Relaxed surfaces of W2Sn3O9 (P213)

Miller indices refer to the conventional cell with roughly a = 10.3 Å. A slab's termination, or an adsorbate's site, needn't be the most stable one. Unless it was free, the lattice is the bulk crystal's, which may come from another functional.

A (110) slab (72 O, 24 Sn and 16 W atoms), relaxed in r2SCAN with the first 48 atoms held:
112
Lattice="10.6004 0 0 0 14.9913 0 0 0 30.1724" pbc="T T F"
O 7.118 8.626 12.174
O 0.665 14.61 12.213
O 3.087 12.897 12.499
O 9.484 6.953 12.578
O 2.185 7.496 12.555
O 5.763 11.243 12.558
O 7.885 13.318 12.716
O 3.115 0.657 13.212
O 4.837 3.093 13.212
O 6.85 5.94 13.212
W 7.839 7.338 13.212
W 2.115 14.235 13.212
Sn 2.935 3.987 13.301
W 8.062 0 13.37
Sn 7.666 11.332 13.452
O 4.635 8.495 13.594
O 6.416 0.635 13.755
W 3.185 7.496 13.968
O 3.627 5.783 14.307
O 9.05 0 14.768
O 7.513 3.035 14.866
O 8.015 7.992 14.886
O 1.673 13.896 14.925
Sn 5.532 2.151 14.96
Sn 0.232 9.093 15.212
O 6.974 12.338 15.247
O 2.715 3.252 15.287
O 2.213 8.209 15.307
O 3.75 11.243 15.404
O 8.927 5.461 15.865
W 8.485 3.748 16.204
O 1.116 10.609 16.417
O 9.936 2.748 16.578
Sn 2.365 14.903 16.72
W 2.762 11.243 16.802
Sn 8.235 7.256 16.872
W 2.538 3.906 16.96
O 1.55 5.304 16.96
O 10.138 8.15 16.96
O 8.415 10.586 16.96
W 7.416 12 16.96
O 2.585 12.917 17.456
O 0.463 0 17.615
O 7.486 3.748 17.617
O 4.184 4.29 17.595
O 8.387 13.338 17.673
O 1.818 2.617 17.999
O 5.965 11.625 17.96
O 7.826 11.437 7.545
Sn 10.09 2.112 7.839
O 3.648 3.894 7.906
O 6.767 5.231 7.911
O 2.573 10.818 7.937
O 1.069 3.011 8.887
O 8.66 3.286 8.905
W 8.298 11.321 9.182
W 2.666 3.781 9.297
W 7.478 4.598 9.325
O 9.746 10.243 9.346
O 9.961 0.796 9.496
W 2.469 11.341 9.567
O 1.474 12.746 9.658
Sn 8.057 14.956 9.713
O 8.653 13.001 9.836
O 2.351 5.411 9.963
O 8.423 5.909 10.132
Sn 2.484 7.68 10.067
O 6.981 10.606 10.142
O 4.177 11.684 10.178
O 0.423 7.545 10.312
O 6.19 3.954 10.422
O 3.489 2.789 10.569
O 1.774 9.925 10.585
Sn 10.332 5.73 11.092
Sn 10.404 9.388 11.172
Sn 0.149 1.498 11.31
Sn 5.377 2.223 11.363
Sn 5.385 9.54 11.378
Sn 5.029 12.955 11.576
O 8.727 0.919 11.923
O 3.427 10.324 18.249
Sn 10.329 13.279 18.597
Sn 0.084 1.703 18.795
Sn 0.077 9.021 18.81
Sn 5.449 9.746 18.862
Sn 5.104 1.856 19
Sn 5.032 5.513 19.08
O 7.074 1.318 19.588
O 8.789 8.454 19.604
O 0.89 7.289 19.75
O 5.723 3.698 19.861
O 1.681 0.637 20.03
O 3.122 5.334 20.04
O 9.477 14.551 19.994
Sn 7.784 3.563 20.106
O 7.651 5.832 20.209
O 3.352 13.234 20.336
Sn 2.757 11.279 20.459
O 6.775 13.488 20.515
W 7.769 14.894 20.605
O 4.66 10.448 20.676
O 4.445 1.001 20.827
W 2.178 6.645 20.847
W 7.966 7.462 20.875
W 2.998 14.914 20.99
O 3.359 7.958 21.268
O 6.369 8.232 21.285
O 7.874 0.425 22.235
O 1.467 6.013 22.262
O 8.948 7.349 22.266
Sn 4.79 9.132 22.334
O 2.526 14.798 22.627

A (210) slab (108 O, 36 Sn and 24 W atoms), relaxed in r2SCAN with the first 72 atoms held:
168
Lattice="10.6004 0 0 0 23.7033 0 0 0 29.5436" pbc="T T F"
O 7.486 22.31 11.84
O 6.416 11.097 11.932
Sn 10.493 20.228 12.043
O 4.184 22.832 11.99
O 3.75 6.418 12.111
Sn 8.235 2.171 12.242
O 4.837 13.601 12.194
O 6.974 7.506 12.308
O 1.673 9.086 12.495
O 10.138 2.991 12.609
Sn 2.935 14.421 12.561
O 9.05 10.174 12.692
O 9.484 17.463 12.813
Sn 5.193 20.068 12.76
O 1.116 5.495 12.871
O 2.185 17.985 12.963
O 7.118 19.179 12.959
O 6.85 16.301 13.095
O 8.415 5.302 13.379
W 2.762 5.976 13.437
W 7.839 17.628 13.537
Sn 5.532 12.154 13.555
O 7.513 13.023 13.744
W 7.416 6.643 13.826
Sn 5.068 23.496 13.81
O 3.627 15.806 14.084
O 2.715 13.095 14.213
O 5.763 21.54 14.151
O 3.482 4.583 14.331
W 3.185 17.538 14.304
O 4.635 18.605 14.265
Sn 2.365 9.473 14.517
Sn 0.107 3.221 14.621
O 2.585 7.356 14.586
O 3.087 23.127 14.618
O 5.965 5.972 14.656
O 0.665 1.139 14.888
Sn 5.407 3.89 14.923
O 8.387 7.687 14.926
Sn 7.666 21.341 15.027
O 7.885 23.458 14.957
O 8.783 2.528 15.213
W 8.485 13.276 15.24
O 9.936 12.209 15.279
O 8.015 17.719 15.331
O 0.463 9.274 15.393
O 8.927 15.008 15.46
W 2.115 0.468 15.718
Sn 10.368 7.318 15.734
O 2.213 17.792 15.799
W 2.538 13.187 16.007
Sn 0.232 18.66 15.989
W 8.062 1.135 16.107
O 3.115 1.809 16.165
O 1.55 14.513 16.449
O 1.818 11.636 16.585
O 7.486 12.829 16.58
O 6.416 1.616 16.672
O 4.184 13.351 16.731
Sn 10.493 10.747 16.784
O 4.837 4.12 16.935
O 3.75 20.64 16.851
Sn 8.235 16.393 16.983
O 6.974 21.728 17.049
O 1.673 23.308 17.236
Sn 2.935 4.94 17.302
O 10.138 17.213 17.349
O 9.05 0.693 17.433
Sn 5.193 10.586 17.501
O 9.484 7.982 17.554
O 1.116 19.717 17.612
O 2.185 8.504 17.704
O 2.168 14.832 7.166
O 7.118 16.454 7.603
O 4.989 23.113 7.608
Sn 3.233 0.347 7.821
O 9.202 3.241 8.014
Sn 5.091 5.812 8.3
O 6.594 2.278 8.41
O 2.41 3.721 8.404
O 7.056 5.19 8.38
O 8.69 14.238 8.521
Sn 5.677 21.595 8.564
Sn 9.924 12.455 8.714
W 7.721 3.51 8.846
W 2.11 14.905 8.87
W 7.704 15.655 8.998
O 7.537 22.482 8.995
Sn 5.273 9.361 9.146
O 0.736 13.888 9.447
O 1.91 16.635 9.424
O 2.844 22.524 9.401
O 5.848 7.439 9.508
O 3.742 1.521 9.566
O 3.622 14.244 9.558
W 3.307 3.261 9.787
O 4.731 4.394 9.836
O 6.308 15.06 9.975
O 8.694 16.82 9.981
O 3.427 9.235 10.062
O 0.749 10.517 10.089
O 7.811 9.332 10.186
Sn 5.347 13.21 10.184
Sn 7.762 7.122 10.34
Sn 2.413 18.558 10.339
O 8.83 12.086 10.517
O 9.913 21.589 10.522
W 8.499 22.727 10.499
O 8.97 0.726 10.739
O 8.06 3.504 10.66
O 0.437 18.611 10.763
W 2.144 10.093 11.059
O 2.234 3.488 11.219
Sn 0.258 4.387 11.214
Sn 10.41 16.56 11.161
W 2.591 22.543 11.172
W 8.09 10.677 11.367
O 1.467 0.047 11.613
O 1.919 20.895 11.629
O 2.861 11.569 11.653
O 6.767 7.064 17.93
O 7.219 9.92 17.915
O 8.162 19.246 17.891
W 2.789 20.138 18.177
Sn 5.558 2.724 18.33
O 7.534 3.623 18.325
W 7.891 8.271 18.372
Sn 5.11 14.255 18.383
W 7.445 20.721 18.484
O 3.67 6.385 18.805
O 5.737 12.203 18.78
O 2.759 3.607 18.883
W 3.199 8.087 19.045
O 4.613 9.225 19.021
O 3.53 18.728 19.027
Sn 7.714 12.256 19.205
Sn 2.462 23.692 19.203
Sn 0.047 17.604 19.36
O 2.511 21.482 19.357
O 6.05 20.297 19.455
O 8.728 21.58 19.481
O 3.394 13.994 19.562
O 1.007 15.755 19.568
O 10.032 2.717 19.708
W 8.607 3.85 19.756
O 9.042 5.59 19.977
O 8.922 16.57 19.985
O 0.548 23.375 20.035
O 8.144 8.29 20.143
O 7.211 14.179 20.119
O 6.036 16.926 20.096
Sn 10.573 21.453 20.398
O 2.237 8.332 20.548
W 2.404 15.159 20.545
W 2.421 3.601 20.698
W 7.411 15.909 20.674
Sn 4.624 18.36 20.829
Sn 0.377 9.219 20.979
O 3.389 16.577 21.023
O 7.711 3.39 21.139
O 1.294 4.833 21.134
Sn 10.391 1.299 21.244
O 1.756 1.921 21.163
O 3.901 3.87 21.53
Sn 8.534 6.764 21.723
O 10.289 7.701 21.935
O 1.818 14.361 21.941
O 7.468 15.982 22.378

A (111) slab (72 O, 24 Sn and 16 W atoms), relaxed in r2SCAN with the first 50 atoms held:
112
Lattice="14.9913 0 0 7.4956 12.9828 0 0 0 27.7882" pbc="T T F"
O 11.878 5.552 11.064
O 19.235 7.511 11.064
O 13.861 12.903 11.064
O 7.496 4.328 11.664
O 17.183 5.593 11.757
O 11.243 8.288 11.757
O 16.547 12.085 11.757
O 1.673 0.233 11.95
O 13.953 1.332 11.95
O 6.861 11.417 11.95
Sn 9.244 3.216 12.032
Sn 5.659 3.369 12.032
Sn 7.584 6.397 12.032
W 18.581 6.4 12.328
W 11.243 6.674 12.328
W 15.149 12.892 12.328
Sn 13.483 3.355 12.424
Sn 20.336 9.999 12.424
Sn 11.155 12.612 12.424
W 0 0 12.586
O 8.038 1.619 12.76
O 4.878 5.212 12.76
O 9.57 6.152 12.76
O 15.373 3.284 13.49
O 10.149 11.01 13.49
O 19.452 11.671 13.49
O 12.282 6.518 13.796
O 18.196 7.378 13.796
O 14.495 12.07 13.796
O 0 0 14.298
O 7.496 4.328 14.648
W 15.747 3.891 15.144
O 17.086 5.096 15.123
O 10.862 8.621 15.123
W 10.487 10.382 15.144
W 18.739 11.692 15.144
O 17.026 12.249 15.123
Sn 16.991 7.224 15.545
Sn 12.752 7.639 15.545
Sn 15.231 11.103 15.545
Sn 5.899 1.199 15.689
Sn 11.004 4.509 15.689
O 14.334 4.707 15.721
Sn 5.584 7.275 15.689
O 18.739 10.06 15.721
O 11.901 11.198 15.721
O 16.086 2.541 16.287
O 9.149 10.764 16.287
O 19.739 12.66 16.287
W 7.496 4.328 16.379
O 10.315 1.927 7.48
O 4.007 3.087 7.48
O 8.165 7.97 7.48
O 14.991 8.655 8.452
W 10.799 1.722 9.107
W 3.587 2.769 9.107
W 8.101 8.492 9.107
O 11.415 0.007 9.336
O 1.794 3.094 9.336
O 9.278 9.882 9.336
O 3.848 1.046 9.437
Sn 14.856 2.379 9.433
O 12.161 2.809 9.437
O 6.478 9.127 9.437
Sn 20.494 11.676 9.433
Sn 9.624 11.911 9.433
Sn 13.346 5.502 9.544
Sn 18.545 8.807 9.544
Sn 13.083 11.657 9.544
O 9.406 2.136 10.211
O 4.642 3.769 10.211
O 8.439 7.078 10.211
W 14.991 8.655 10.163
O 14.37 3.965 10.643
O 19.363 10.462 10.643
O 11.24 11.538 10.643
O 14.233 7.097 10.687
O 16.72 8.778 10.687
O 14.021 10.091 10.687
O 11.678 6.263 16.622
O 18.72 6.981 16.622
O 14.577 12.721 16.622
O 6.881 2.705 16.859
O 9.208 4.607 16.859
O 6.397 5.671 16.859
O 4.914 0.838 17.628
O 11.808 3.836 17.628
O 5.765 8.308 17.628
O 0 0 17.958
O 9.817 1.633 18.014
O 4.002 3.665 18.014
O 8.668 7.685 18.014
Sn 15.28 2.074 18.258
O 13.779 7.413 18.286
O 16.674 8.227 18.286
O 14.521 10.326 18.286
Sn 9.148 11.696 18.258
Sn 20.546 12.195 18.258
Sn 12.05 5.961 18.618
Sn 18.795 7.455 18.618
Sn 14.129 12.55 18.618
W 3.957 2.071 18.685
W 11.22 2.391 18.685
W 7.31 8.521 18.685
W 14.991 8.655 18.835
O 12.566 1.165 18.85
O 2.221 1.518 18.85
O 7.7 10.3 18.85
O 4.716 2.063 20.227
O 10.846 3.053 20.227
O 6.924 7.867 20.227
O 14.991 8.655 20.541
